Relaxed point defects in Tl2GeTeO6 (R3)

Each is one defect in a periodic cell, named by the atoms that it adds and removes. Nearby atoms may have rearranged, and its site needn't be the most stable one. Unless it was free, the lattice is the bulk crystal's, which may come from another functional.

One interstitial Li atom (Ge13LiO78Te13Tl26, charge +1), loosely relaxed in r2SCAN+rVV10:
131
Lattice="2.5485 10.2996 7.2723 -7.6455 7.3569 -7.2723 -10.194 -2.9427 7.2723" pbc="T T T"
O -4.135 4.625 -3.593
O -11.76 5.684 -3.599
O -6.661 5.683 -3.599
O -9.584 7.344 -3.6
O -6.684 9.049 -3.594
O -7.031 11.767 -3.587
Tl -5.113 2.957 -1.995
Tl -12.733 7.353 -1.998
Tl -7.647 7.352 -1.999
Tl -5.076 11.747 -1.983
Tl -12.735 4.419 -0.059
Tl -7.648 4.419 -0.056
Tl -2.572 4.396 -0.074
Tl -10.191 8.827 -0.057
Tl -5.111 8.823 -0.059
Tl -7.646 13.198 -0.03
O -3.153 -0.012 1.52
O -11.153 1.685 1.536
O -6.063 1.694 1.529
O -0.956 1.694 1.524
O -13.721 2.73 1.529
O -8.629 2.741 1.537
O -3.531 2.739 1.525
O -15.892 4.405 1.53
O -10.805 4.401 1.543
O -5.694 4.409 1.534
O -0.61 4.413 1.522
O -13.697 6.105 1.534
O -8.602 6.1 1.542
O -3.493 6.112 1.525
O -16.272 7.161 1.529
O -11.172 7.157 1.539
O -6.074 7.158 1.541
O -13.356 8.818 1.538
O -8.252 8.814 1.541
O -11.162 10.521 1.532
O -6.051 10.513 1.537
O -8.63 11.56 1.531
O -3.521 11.562 1.524
O -10.801 13.231 1.527
O -5.697 13.224 1.526
O -8.605 14.93 1.521
O -3.507 14.931 1.524
O -6.079 15.98 1.518
O -0.923 7.246 1.571
O -3.173 8.816 1.563
Te -12.741 1.461 2.604
Te -7.649 1.472 2.609
Te -2.546 1.473 2.6
Ge -15.289 2.939 2.602
Ge -10.195 2.943 2.614
Ge -5.092 2.945 2.605
Ge 0.002 2.943 2.604
Te -15.287 5.893 2.605
Te -10.192 5.886 2.613
Te -5.084 5.893 2.608
Te 0.003 5.875 2.604
Ge -12.74 7.359 2.612
Ge -7.644 7.356 2.617
Ge -2.553 7.354 2.61
Te -12.752 10.307 2.603
Te -7.642 10.298 2.611
Te -2.556 10.309 2.611
Ge -10.198 11.774 2.606
Ge -5.097 11.77 2.609
Te -10.194 14.716 2.601
Te -5.095 14.715 2.6
Ge -7.644 16.185 2.601
O -1.832 8.822 3.645
O -7.039 -0.015 3.68
O -9.233 1.691 3.69
O -4.135 1.688 3.675
O -11.764 2.73 3.684
O -6.657 2.737 3.682
O -1.561 2.743 3.674
O -14.681 4.399 3.675
O -9.586 4.401 3.693
O -4.483 4.404 3.681
O -11.782 6.104 3.693
O -6.674 6.103 3.688
O -1.595 6.088 3.658
O -14.305 7.154 3.686
O -9.21 7.153 3.695
O -4.099 7.162 3.693
O -12.138 8.825 3.681
O -7.042 8.815 3.692
O -14.347 10.523 3.684
O -9.236 10.523 3.684
O -4.128 10.512 3.695
O -11.768 11.572 3.679
O -6.661 11.569 3.683
O -1.57 11.585 3.661
O -9.588 13.231 3.676
O -4.487 13.227 3.674
O -6.684 14.931 3.675
Tl -12.78 4.393 5.246
Tl -7.605 4.391 5.247
Tl -10.194 8.872 5.247
Tl -10.183 0.026 5.29
Tl -2.549 4.392 5.276
Tl -5.127 8.822 5.295
Tl -12.724 13.248 5.275
Tl -7.646 13.25 5.275
Tl 0.001 8.825 5.554
Tl -10.195 5.887 6.929
Tl -10.154 -2.922 7.238
Tl -7.627 1.463 7.207
Tl -5.065 5.881 7.199
Tl -12.751 10.331 7.199
Tl -7.644 10.323 7.212
Tl -2.587 10.327 7.241
O -8.597 3.149 8.819
O -6.092 4.219 8.789
O -8.361 5.883 8.84
O -11.104 7.477 8.843
O -6.065 7.57 8.791
O -8.62 8.641 8.825
O -3.538 8.624 8.795
O -10.805 10.271 8.798
O -5.71 10.285 8.807
Ge -7.638 4.411 9.874
Li -10.188 5.887 9.867
Te -7.633 7.366 9.877
Ge -10.193 8.836 9.879
Ge -5.097 8.83 9.878
O -9.266 4.299 10.913
O -7.015 5.871 10.92
O -9.279 7.48 10.917
O -4.141 7.576 10.948
O -6.67 8.621 10.963
O -9.578 10.271 10.956

One interstitial B atom (BGe6O36Te6Tl12, charge +3), loosely relaxed in r2SCAN+rVV10:
61
Lattice="5.097 -8.8282 0 -2.5485 -7.3569 7.2723 -7.6455 -1.4714 -7.2723" pbc="T T T"
O -3.483 -8.516 -5.824
O -5.988 -4.17 -5.736
O -5.751 -1.493 -5.658
Te -5.083 -8.842 -4.788
Ge -2.56 -7.331 -4.676
Te -7.637 -4.478 -4.711
Ge -5.19 -2.912 -4.578
O -6.663 -8.687 -3.661
O -4.182 -7.523 -3.665
O -6.998 -5.962 -3.664
O -4.112 -4.144 -3.7
O -4.121 -13.058 -3.635
O -4.419 -10.273 -3.65
O -1.954 -5.923 -3.558
O -1.58 -12.093 -3.52
O -1.658 -8.578 -3.548
O 0.456 -10.325 -3.416
Tl -5.162 -5.666 -2.054
Tl -2.394 -10.417 -1.983
Tl -5.012 -14.661 -1.925
Tl -0.021 -5.879 -1.886
Tl -2.572 -1.457 -1.805
Tl -5.098 -8.833 -1.35
Tl -2.553 -4.437 -0.062
Tl -2.507 -13.234 -0.019
Tl 0.021 -8.846 -0.042
O 2.041 -8.885 1.439
O 1.489 -6.191 1.41
O -5.637 -13.14 1.504
O 1.579 -11.56 1.514
O 4.16 -10.543 1.496
O -1.11 -7.193 1.497
O -0.586 -4.479 1.473
O -3.452 -14.948 1.562
O -3.45 -11.527 1.605
O -1.031 -10.494 1.583
O -3.605 -6.019 1.625
O -0.646 -13.273 1.663
O -5.798 -10.023 1.738
O -3.725 -8.769 1.727
B -5.125 -8.794 1.752
O -5.852 -7.591 1.773
Te 0.041 -11.731 2.644
Ge 2.604 -10.31 2.578
Ge 0 -5.942 2.561
Te -2.621 -16.225 2.718
Te -5.009 -11.768 2.68
Te -2.612 -7.264 2.675
Ge 0.042 -14.614 2.801
Ge -2.51 -10.386 2.754
O -2.017 -8.825 3.589
O -1.565 -14.95 3.667
O 1.036 -10.433 3.654
O -1.518 -6.093 3.699
O 0.636 -13.168 3.795
O -1.492 -11.502 3.821
O -4.057 -10.576 3.84
O -4.101 -7.03 3.865
Tl -0.181 -8.96 5.238
Tl 0.022 -11.825 7.186
Tl -2.535 -7.363 7.181

One interstitial B atom (BGe6O36Te6Tl12, charge +1), loosely relaxed in r2SCAN+rVV10:
61
Lattice="5.097 -8.8282 0 -2.5485 -7.3569 7.2723 -7.6455 -1.4714 -7.2723" pbc="T T T"
O -3.324 -8.626 -5.599
O -5.99 -4.177 -5.603
O -3.123 -5.945 -5.514
O -5.859 -1.572 -5.451
Te -4.991 -8.808 -4.666
Te -7.679 -4.443 -4.67
Ge -2.439 -7.428 -4.461
Te -2.538 -4.545 -4.363
Ge -5.197 -2.996 -4.398
O -4.238 -13.086 -3.688
O -6.62 -8.615 -3.663
O -4.446 -10.328 -3.572
O -7.087 -5.937 -3.624
O -4.199 -4.292 -3.457
O -1.655 -12.094 -3.4
O -1.432 -8.588 -3.371
O -4.042 -7.66 -3.415
O -1.929 -5.999 -3.311
O -4.514 -1.561 -3.343
Tl -2.242 -1.09 -2.022
Tl -2.381 -10.341 -1.876
Tl -5.288 -5.887 -1.903
Tl 0.207 -5.899 -1.879
Tl -5.286 -9.142 -1.268
Tl -2.498 -4.168 -0.164
Tl 0.164 -8.908 -0.101
Tl -2.698 -13.243 0.038
Tl -7.464 -13.127 -0.016
Tl -10.093 -8.791 0.044
O -0.578 -7.011 1.169
O -3.728 -5.72 1.299
O 1.451 -11.381 1.438
O -0.455 -4.355 1.368
O 4.138 -10.49 1.532
O -1.22 -10.389 1.516
O 2.103 -8.763 1.459
O -0.788 -13.105 1.633
O -3.968 -9.23 1.565
O -5.961 -7.895 1.624
O 1.851 -5.948 1.575
O -3.406 -15.02 1.658
B -5.303 -9.13 1.694
O -3.536 -11.757 1.819
O -6.038 -10.34 1.835
Te -2.513 -7.24 2.135
Ge 0.13 -5.876 2.406
Ge 0.163 -14.422 2.647
Te -0.105 -11.567 2.584
Ge 2.539 -10.263 2.564
Te -2.49 -16.31 2.744
Ge -2.722 -10.298 2.708
O -1.495 -6.087 3.318
O -1.4 -14.98 3.537
O -2.202 -8.776 3.541
O -3.97 -6.858 3.534
O 0.926 -10.284 3.58
O 0.598 -12.984 3.711
O -1.583 -11.372 3.799
O -4.189 -10.579 3.934
Tl 2.64 -13.481 5.103
Tl -0.456 -8.849 5.063

One interstitial B atom (BGe6O36Te6Tl12, charge -3), loosely relaxed in r2SCAN+rVV10:
61
Lattice="5.097 -8.8282 0 -2.5485 -7.3569 7.2723 -7.6455 -1.4714 -7.2723" pbc="T T T"
O -3.441 -8.528 -5.684
O -5.939 -4.081 -5.732
O -5.927 -1.376 -5.565
O -3.114 -5.809 -5.338
Te -7.63 -4.399 -4.874
Te -5.098 -8.793 -4.77
Ge -5.194 -2.826 -4.48
Ge -2.636 -7.328 -4.418
Te -2.415 -4.471 -3.894
O -7.126 -5.944 -3.849
O -4.45 -10.304 -3.743
O -1.782 -11.98 -3.616
O -4.29 -7.622 -3.495
O 0.313 -10.187 -3.356
O -1.633 -8.54 -3.423
O -4.439 -4.064 -3.301
O -2.226 -6.132 -2.949
O -0.983 -3.643 -2.587
Tl -2.359 -1.361 -2.402
Tl -2.633 -10.276 -2.003
Tl -5.517 -5.722 -1.99
Tl 0.198 -5.894 -1.742
Tl 0.144 -9.07 -0.26
Tl -5.218 -8.623 -0.288
Tl -2.623 -4.33 -0.267
Tl -7.138 -13.062 0.082
Tl -2.91 -12.906 0.316
O -0.72 -6.972 0.905
O -3.752 -6.159 1.075
O -0.449 -4.301 1.152
O 1.526 -11.392 1.29
O 4.17 -10.449 1.335
O 2.056 -8.76 1.327
O 1.763 -5.959 1.385
O -0.659 -13.158 1.479
O -6.215 -7.117 1.469
O -3.61 -14.795 1.729
O -1.113 -10.49 1.732
O -6.203 -9.95 1.712
O -3.866 -9.62 1.808
Te -2.54 -7.447 2.125
Ge 0.029 -5.877 2.147
Ge 0.013 -14.696 2.392
Ge 2.61 -10.239 2.389
O -3.142 -12.08 2.461
B -5.06 -9.725 2.457
Te 0.1 -11.722 2.55
Te -2.621 -16.104 2.699
O -1.576 -6.073 3.11
Ge -2.419 -10.533 3.205
O 0.84 -7.199 3.344
O 0.873 -13.258 3.38
O 3.457 -11.637 3.362
O -4.003 -6.988 3.399
O 1.137 -10.411 3.522
O -1.471 -14.866 3.648
O -2.026 -8.856 3.781
O -1.068 -11.526 4.054
Tl 2.729 -13.434 4.933
Tl -0.039 -8.797 5.101
Tl -2.551 -7.259 7.095

One interstitial B atom (BGe6O36Te6Tl12, charge -2, atomic moments summing to 0.5 μB), loosely relaxed in r2SCAN+rVV10:
61
Lattice="5.097 -8.8282 0 -2.5485 -7.3569 7.2723 -7.6455 -1.4714 -7.2723" pbc="T T T"
O -3.511 -8.633 -5.784
O -6.067 -4.206 -5.803
Te -5.083 -8.836 -4.667
Ge -2.536 -7.385 -4.691
Te -7.643 -4.419 -4.684
Ge -5.079 -2.961 -4.733
O -1.555 -11.952 -3.653
O -4.149 -4.244 -3.662
O -4.437 -1.511 -3.67
O -4.122 -13.021 -3.584
O -4.466 -10.314 -3.604
O -1.574 -8.655 -3.622
O -6.678 -8.612 -3.595
O -4.103 -7.541 -3.637
O -7.012 -5.885 -3.592
O -1.913 -5.918 -3.634
Tl -0.076 -5.874 -1.909
Tl -2.658 -1.533 -1.925
Tl -2.307 -10.298 -1.792
Tl -5.195 -5.795 -1.797
B -0.028 -11.804 -1.12
Tl 0.088 -8.881 -0.191
Tl -5.001 -8.84 -0.24
Tl -2.722 -4.405 -0.229
Tl -2.491 -13.193 -0.134
O -3.529 -14.944 1.497
O -5.67 -13.281 1.479
O -3.471 -11.55 1.534
O -6.063 -10.536 1.464
O 4.1 -10.517 1.513
O -8.232 -8.855 1.473
O 1.93 -8.854 1.534
O -6.03 -7.125 1.511
O 1.57 -6.097 1.527
O -3.536 -6.036 1.547
O -0.617 -4.432 1.541
O -0.657 -13.228 1.587
O 1.584 -11.567 1.573
O -0.974 -10.456 1.581
O -3.18 -8.819 1.551
O -0.961 -7.152 1.56
Te -2.53 -16.199 2.565
Ge -0.011 -14.699 2.626
Te -5.088 -11.791 2.567
Te -0.014 -11.748 2.645
Ge -2.559 -10.272 2.631
Ge 2.556 -10.295 2.622
Te -2.559 -7.327 2.614
Ge 0.006 -5.882 2.607
O -1.584 -14.925 3.68
O 0.589 -13.237 3.716
O -1.596 -11.516 3.728
O -4.146 -10.505 3.672
O 0.993 -10.494 3.725
O -1.964 -8.816 3.709
O -4.137 -7.107 3.697
O -1.553 -6.073 3.709
Tl 2.563 -13.225 5.29
Tl 0.002 -8.782 5.271
Tl 0.004 -11.813 7.211
Tl -2.564 -7.386 7.179

One interstitial B atom (BGe6O36Te6Tl12, atomic moments summing to 0.9 μB), loosely relaxed in r2SCAN+rVV10:
61
Lattice="5.097 -8.8282 0 -2.5485 -7.3569 7.2723 -7.6455 -1.4714 -7.2723" pbc="T T T"
O -3.326 -8.718 -5.573
O -5.977 -4.169 -5.592
O -5.89 -1.537 -5.408
Te -5.002 -8.833 -4.661
Te -7.67 -4.432 -4.688
Ge -2.447 -7.457 -4.481
Te -2.539 -4.567 -4.372
Ge -5.189 -2.968 -4.376
O -4.238 -13.107 -3.718
O -6.643 -8.625 -3.678
O -4.469 -10.351 -3.565
O -7.091 -5.934 -3.64
O -1.708 -12.05 -3.428
O -1.449 -8.59 -3.353
O -4.065 -7.671 -3.427
O 0.585 -10.342 -3.31
O -1.941 -6.044 -3.306
O -4.287 -4.203 -3.324
Tl -2.223 -1.152 -2.032
Tl -2.446 -10.338 -1.891
Tl 0.167 -5.862 -1.884
Tl -5.309 -5.826 -1.917
Tl -5.317 -9.025 -1.234
Tl -2.499 -4.2 -0.176
Tl 0.154 -8.924 -0.12
Tl -7.401 -13.138 0.018
Tl -10.047 -8.796 0.045
Tl -2.74 -13.227 0.071
O -0.576 -7.003 1.138
O -3.729 -5.739 1.297
O -0.437 -4.348 1.346
O 1.461 -11.403 1.42
O 4.133 -10.493 1.503
O -1.187 -10.391 1.523
O 2.075 -8.781 1.461
O -0.782 -13.126 1.627
O -4.014 -9.2 1.61
O -5.964 -7.78 1.645
O 1.856 -5.966 1.569
O -3.394 -15.033 1.661
O -5.579 -13.449 1.661
B -5.357 -9.053 1.698
O -3.434 -11.774 1.85
O -6.158 -10.188 1.765
Te -2.513 -7.261 2.114
Ge 0.127 -5.875 2.383
Ge 2.543 -10.278 2.547
Ge 0.154 -14.456 2.645
Te -0.091 -11.59 2.571
Ge -2.71 -10.31 2.739
Te -2.495 -16.286 2.775
O -1.504 -6.079 3.281
O -2.139 -8.765 3.51
O -3.964 -6.889 3.526
O -1.407 -14.947 3.577
O 0.951 -10.32 3.573
O 0.624 -13.012 3.689
O -1.523 -11.36 3.826
O -4.093 -10.596 3.998
Tl 2.657 -13.495 5.077
Tl -0.419 -8.915 5.065

One interstitial B atom (BGe6O36Te6Tl12, charge +2, atomic moments summing to 0.9 μB), loosely relaxed in r2SCAN+rVV10:
61
Lattice="5.097 -8.8282 0 -2.5485 -7.3569 7.2723 -7.6455 -1.4714 -7.2723" pbc="T T T"
O -3.475 -8.678 -5.782
O -5.959 -4.133 -5.742
O -5.808 -1.429 -5.581
Te -5.095 -8.897 -4.773
Ge -2.589 -7.377 -4.715
Te -7.588 -4.474 -4.707
Ge -5.148 -2.857 -4.574
O -6.684 -8.712 -3.663
O -4.21 -7.555 -3.688
O -6.949 -5.975 -3.68
O -4.121 -4.068 -3.656
O -4.073 -13.091 -3.616
O -4.434 -10.309 -3.609
O -2.014 -5.927 -3.645
O -1.573 -12.06 -3.533
O -1.681 -8.546 -3.498
O 0.465 -10.268 -3.371
Tl -5.062 -5.649 -2.107
Tl -2.412 -10.428 -1.971
Tl -4.997 -14.688 -1.904
Tl -0.154 -5.815 -1.929
Tl -2.514 -1.579 -1.884
Tl -5.141 -8.819 -1.332
Tl 0.05 -8.842 -0.057
Tl -2.456 -13.287 -0.019
Tl -2.557 -4.437 -0.027
O -5.637 -13.395 1.352
O 1.49 -6.253 1.4
O -3.322 -11.544 1.518
O 4.169 -10.558 1.51
O 2.012 -8.948 1.481
O -1.125 -7.175 1.477
O -0.543 -4.473 1.466
O -3.44 -14.948 1.587
O 1.609 -11.604 1.568
O -0.953 -10.47 1.622
O -0.656 -13.258 1.712
O -5.919 -9.78 1.651
O -3.781 -8.664 1.683
B -5.189 -8.64 1.723
O -3.601 -5.952 1.673
O -5.879 -7.4 1.81
Te -5.046 -11.809 2.503
Ge 2.628 -10.353 2.615
Ge 0.004 -5.951 2.552
Te 0.06 -11.737 2.687
Ge -2.502 -10.424 2.733
Te -2.631 -7.256 2.659
Te -2.634 -16.171 2.786
Ge 0.018 -14.609 2.848
O -2.034 -8.829 3.545
O 1.077 -10.474 3.714
O -1.51 -6.102 3.692
O -1.587 -14.897 3.757
O 0.634 -13.173 3.846
O -4.041 -10.623 3.752
O -1.468 -11.48 3.853
O -4.097 -7.028 3.886
Tl -0.207 -8.986 5.222
Tl -0.018 -11.859 7.175
Tl -2.502 -7.408 7.199

One interstitial B atom (BGe6O36Te6Tl12, charge -1), loosely relaxed in r2SCAN+rVV10:
61
Lattice="5.097 -8.8282 0 -2.5485 -7.3569 7.2723 -7.6455 -1.4714 -7.2723" pbc="T T T"
O -3.412 -8.607 -5.79
O -6.041 -4.09 -5.724
O -1.152 -10.179 -5.14
Te -5.063 -8.821 -4.852
Ge -2.597 -7.216 -4.715
Te -7.625 -4.504 -4.725
Ge -5.236 -2.828 -4.516
Te -0.146 -8.754 -4.328
O -4.241 -7.445 -3.77
O -7.05 -6.062 -3.771
O -4.411 -10.239 -3.658
O -4.087 -13.111 -3.629
O -2.13 -5.788 -3.623
O -4.154 -4.004 -3.646
O -1.604 -12.209 -3.414
O 0.469 -10.234 -3.284
O -1.663 -8.292 -3.274
Tl -5.189 -5.479 -2.176
Tl -2.463 -10.413 -2.023
Tl -2.324 -1.421 -1.902
Tl -0.325 -6.007 -1.846
Tl -4.937 -8.543 -1.316
Tl -7.48 -13.15 -0.13
Tl -2.664 -4.445 -0.058
Tl 0.027 -9.115 0.024
Tl -9.984 -8.898 0.032
Tl -2.538 -13.163 0.178
O -4.414 -8.87 1.068
O -0.893 -7.063 1.06
O -5.498 -13.28 1.294
O 1.637 -6.128 1.282
O -0.547 -4.395 1.321
O -6.6 -9.72 1.392
O 2.055 -8.914 1.439
B -5.685 -8.709 1.411
O 4.173 -10.51 1.547
O -3.656 -6.114 1.457
O 1.64 -11.573 1.609
O -3.461 -14.903 1.698
O -0.571 -13.256 1.748
O -6.184 -7.384 1.73
O -3 -11.654 1.969
O -0.811 -10.427 2.017
Te -2.583 -7.562 2.32
Ge -0.019 -5.983 2.269
Te -4.955 -11.606 2.499
Ge 2.645 -10.297 2.629
Ge 0.099 -14.743 2.736
Te 0.187 -11.834 2.836
Ge -2.312 -10.547 3.271
O -1.555 -6.241 3.331
O 0.929 -7.247 3.382
O -4.099 -7.231 3.641
O -1.497 -14.876 3.785
O 0.861 -13.355 3.782
O 1.211 -10.543 3.846
O -1.957 -8.946 4.009
O -3.976 -10.654 4.053
O -1.229 -11.723 4.171
Tl 2.896 -13.534 5.178
Tl 0.033 -8.767 5.216

One interstitial Ni atom (Ge6NiO36Te6Tl12, charge +2, atomic moments summing to 2 μB), loosely relaxed in r2SCAN+rVV10:
61
Lattice="5.097 -8.8282 0 -2.5485 -7.3569 7.2723 -7.6455 -1.4714 -7.2723" pbc="T T T"
O -6.047 -4.183 -5.769
O -3.498 -8.612 -5.736
Te -5.101 -8.831 -4.673
Ge -2.565 -7.364 -4.66
Te -7.65 -4.408 -4.688
Ge -5.124 -2.956 -4.678
O -4.124 -13.004 -3.599
O -1.554 -11.962 -3.595
O -4.498 -10.312 -3.594
O -6.685 -8.599 -3.586
O -1.576 -8.603 -3.558
O -4.116 -7.556 -3.588
O -7.029 -5.879 -3.603
O -1.935 -5.896 -3.584
O -4.151 -4.216 -3.644
O -4.336 -1.477 -3.646
Tl -2.56 -10.338 -2.022
Tl 0.013 -5.89 -1.969
Tl -5.119 -5.826 -2.026
Tl -2.547 -1.458 -1.59
Tl -5.089 -8.834 -0.469
Tl -2.535 -13.226 -0.096
Tl 0.001 -8.818 -0.051
Tl -10.143 -8.798 -0.045
Tl -2.524 -4.467 -0.046
O -3.53 -14.913 1.524
O -5.709 -13.252 1.509
O -0.614 -13.265 1.52
O 1.585 -11.559 1.512
O -0.999 -10.514 1.498
O 4.111 -10.507 1.503
O 1.943 -8.843 1.52
O -0.962 -7.141 1.511
O 1.561 -6.101 1.519
O -0.603 -4.433 1.526
O -3.496 -11.575 1.556
O -5.994 -10.367 1.583
O -8.275 -8.829 1.574
O -3.302 -8.828 1.579
O -5.986 -7.267 1.585
O -3.519 -6.063 1.573
Te -2.579 -16.155 2.614
Ge 0.002 -14.675 2.609
Te -5.095 -11.813 2.596
Te 0.004 -11.771 2.592
Ge -2.518 -10.32 2.594
Ge 2.55 -10.299 2.596
Ni -5.093 -8.825 2.604
Te -2.508 -7.331 2.607
Ge 0.023 -5.87 2.611
O -4.191 -10.379 3.621
O -1.911 -8.849 3.629
O -4.204 -7.276 3.623
O -1.57 -14.89 3.651
O 0.607 -13.259 3.686
O -1.592 -11.549 3.678
O 0.978 -10.507 3.667
O -1.566 -6.084 3.698
Tl -0.033 -8.856 5.244
Tl 2.556 -13.166 5.294
Tl -0.023 -11.816 7.177

One interstitial Ni atom (Ge6NiO36Te6Tl12, charge +4, atomic moments summing to 3.6 μB), loosely relaxed in r2SCAN+rVV10:
61
Lattice="5.097 -8.8282 0 -2.5485 -7.3569 7.2723 -7.6455 -1.4714 -7.2723" pbc="T T T"
O -6.048 -4.211 -5.773
O -3.504 -8.627 -5.725
Te -5.108 -8.851 -4.664
Te -7.655 -4.426 -4.697
Ge -5.122 -2.971 -4.68
Ge -2.566 -7.377 -4.645
O -4.138 -13.038 -3.609
O -1.558 -11.993 -3.6
O -4.491 -10.333 -3.593
O -6.706 -8.639 -3.592
O -4.136 -7.561 -3.584
O -7.028 -5.901 -3.61
O -1.945 -5.913 -3.578
O -4.155 -4.236 -3.646
O -4.361 -1.496 -3.635
O -1.597 -8.628 -3.547
Tl -2.546 -10.389 -2.055
Tl -5.121 -5.798 -2.095
Tl -0.008 -5.889 -1.98
Tl -2.58 -1.503 -1.538
Tl -5.044 -8.797 -0.479
Tl -2.509 -13.247 -0.05
Tl -10.091 -8.757 0.011
Tl -0.041 -8.811 -0.022
Tl -2.564 -4.538 0.011
Tl 2.568 -4.458 0.004
O -3.538 -14.927 1.535
O -5.716 -13.272 1.514
O -0.617 -13.283 1.53
O 1.587 -11.582 1.513
O -1 -10.524 1.498
O 4.119 -10.502 1.508
O 1.928 -8.855 1.524
O -0.976 -7.149 1.523
O 1.56 -6.102 1.531
O -0.622 -4.452 1.527
O -3.493 -11.601 1.552
O -6.003 -10.396 1.582
O -8.284 -8.842 1.587
O -3.296 -8.84 1.595
O -6.002 -7.273 1.608
O -3.533 -6.083 1.588
Te -2.587 -16.165 2.636
Ge -0.013 -14.697 2.629
Te -5.09 -11.827 2.594
Te -0.004 -11.784 2.588
Ge -2.525 -10.341 2.594
Ge 2.545 -10.312 2.591
Ni -5.101 -8.843 2.622
Te -2.52 -7.345 2.629
Ge 0.002 -5.892 2.617
O -4.188 -10.411 3.622
O -1.911 -8.869 3.636
O -4.201 -7.28 3.648
O -1.584 -14.897 3.672
O 0.604 -13.269 3.688
O -1.59 -11.564 3.682
O 0.976 -10.519 3.663
O -1.576 -6.088 3.715
Tl 2.496 -13.197 5.228
Tl -0.085 -8.932 5.193

One interstitial Ni atom (Ge6NiO36Te6Tl12), loosely relaxed in r2SCAN+rVV10:
61
Lattice="5.097 -8.8282 0 -2.5485 -7.3569 7.2723 -7.6455 -1.4714 -7.2723" pbc="T T T"
O -3.571 -8.606 -5.796
O -6.126 -4.192 -5.762
Ge -2.568 -7.338 -4.783
Ge -5.134 -2.906 -4.763
Te -5.118 -8.789 -4.644
Te -7.669 -4.372 -4.606
O -1.914 -5.862 -3.789
O -1.616 -8.581 -3.69
O -4.104 -7.489 -3.652
O -4.13 -4.201 -3.729
O -4.506 -1.468 -3.698
O -1.549 -11.915 -3.609
O -7.042 -5.857 -3.552
O -4.125 -12.956 -3.479
O -4.487 -10.252 -3.541
O -6.669 -8.559 -3.515
Tl -2.49 -10.223 -2.013
Tl -0.179 -5.872 -2.029
Ni -3.394 -4.176 -2.013
Tl -2.729 -1.543 -1.935
Tl -5.201 -6.056 -1.802
Tl -2.418 -13.223 -0.107
Tl -5.018 -8.816 -0.087
Tl 2.42 -4.441 -0.102
Tl -0.116 -0.057 -0.094
Tl 0.001 -8.773 0.008
Tl -2.532 -4.386 0.252
O -3.55 -14.917 1.408
O -5.723 -13.252 1.365
O -3.492 -11.477 1.378
O -6.155 -10.509 1.377
O -8.285 -8.814 1.439
O -3.136 -8.781 1.546
O -6.04 -7.105 1.509
O -0.602 -13.224 1.595
O -0.962 -10.479 1.582
O 4.058 -10.49 1.597
O 1.887 -8.832 1.619
O -0.979 -7.107 1.621
O 1.505 -6.073 1.563
O -3.529 -6.036 1.633
O -0.689 -4.407 1.632
O 1.592 -11.551 1.671
Te -5.093 -11.754 2.397
Te -2.571 -16.157 2.519
Ge -2.558 -10.267 2.588
Ge -0.03 -14.696 2.673
Te -0.029 -11.751 2.7
Ge 2.523 -10.26 2.719
Te -2.568 -7.337 2.696
Ge -0.02 -5.865 2.696
O -4.178 -10.49 3.547
O -1.636 -14.902 3.656
O -1.661 -11.541 3.699
O -1.971 -8.846 3.73
O -4.18 -7.137 3.732
O 0.553 -13.242 3.781
O 0.949 -10.479 3.79
O -1.575 -6.084 3.794
Tl -0.038 -8.746 5.345
Tl 2.522 -13.193 5.37

One interstitial Ni atom (Ge6NiO36Te6Tl12, charge +1, atomic moments summing to 1 μB), loosely relaxed in r2SCAN+rVV10:
61
Lattice="5.097 -8.8282 0 -2.5485 -7.3569 7.2723 -7.6455 -1.4714 -7.2723" pbc="T T T"
O -6.161 -4.214 -5.802
O -3.57 -8.678 -5.722
Ge -5.147 -2.965 -4.769
Ge -2.589 -7.376 -4.719
Te -5.139 -8.831 -4.608
Te -7.69 -4.442 -4.642
O -1.595 -8.609 -3.65
O -1.971 -5.897 -3.69
O -4.175 -4.199 -3.69
O -4.498 -1.497 -3.71
O -1.592 -11.96 -3.648
O -4.131 -7.545 -3.597
O -7.056 -5.915 -3.585
O -4.116 -13.028 -3.454
O -6.727 -8.608 -3.54
O -4.539 -10.284 -3.444
Tl -2.612 -1.515 -2.342
Tl -0.072 -5.951 -2.087
Tl -2.471 -10.27 -1.989
Tl -5.09 -5.84 -2.013
Tl -5.093 -8.853 -0.152
Tl -2.478 -4.569 -0.159
Tl -2.556 -13.281 -0.138
Tl 2.454 -4.476 -0.102
Tl 0.002 -8.797 -0.045
Ni 2.568 -10.541 0.171
O -3.606 -14.951 1.43
O -3.543 -11.567 1.438
O -6.151 -10.551 1.404
O -6.098 -7.136 1.425
O -5.766 -13.301 1.451
O -0.601 -13.242 1.459
O -0.973 -10.503 1.52
O -8.305 -8.856 1.451
O -3.164 -8.857 1.464
O -0.976 -7.158 1.528
O -3.552 -6.115 1.496
O 1.514 -6.135 1.548
O 1.632 -11.538 1.635
O 3.983 -10.501 1.609
O -0.691 -4.446 1.579
O 1.896 -8.917 1.671
Te -2.59 -16.187 2.5
Ge -0.036 -14.726 2.521
Te -5.15 -11.798 2.486
Ge -2.587 -10.325 2.534
Te -0.05 -11.798 2.608
Te -2.58 -7.386 2.568
Ge -0.043 -5.91 2.635
Ge 2.499 -10.304 2.891
O -1.606 -14.926 3.583
O 0.566 -13.299 3.642
O -1.667 -11.596 3.625
O -4.186 -10.503 3.567
O -2.01 -8.882 3.647
O -4.203 -7.183 3.614
O -1.62 -6.135 3.691
O 0.898 -10.579 3.81
Tl 2.45 -13.315 5.295
Tl -0.137 -8.785 5.316
Tl 2.495 -16.173 7.194
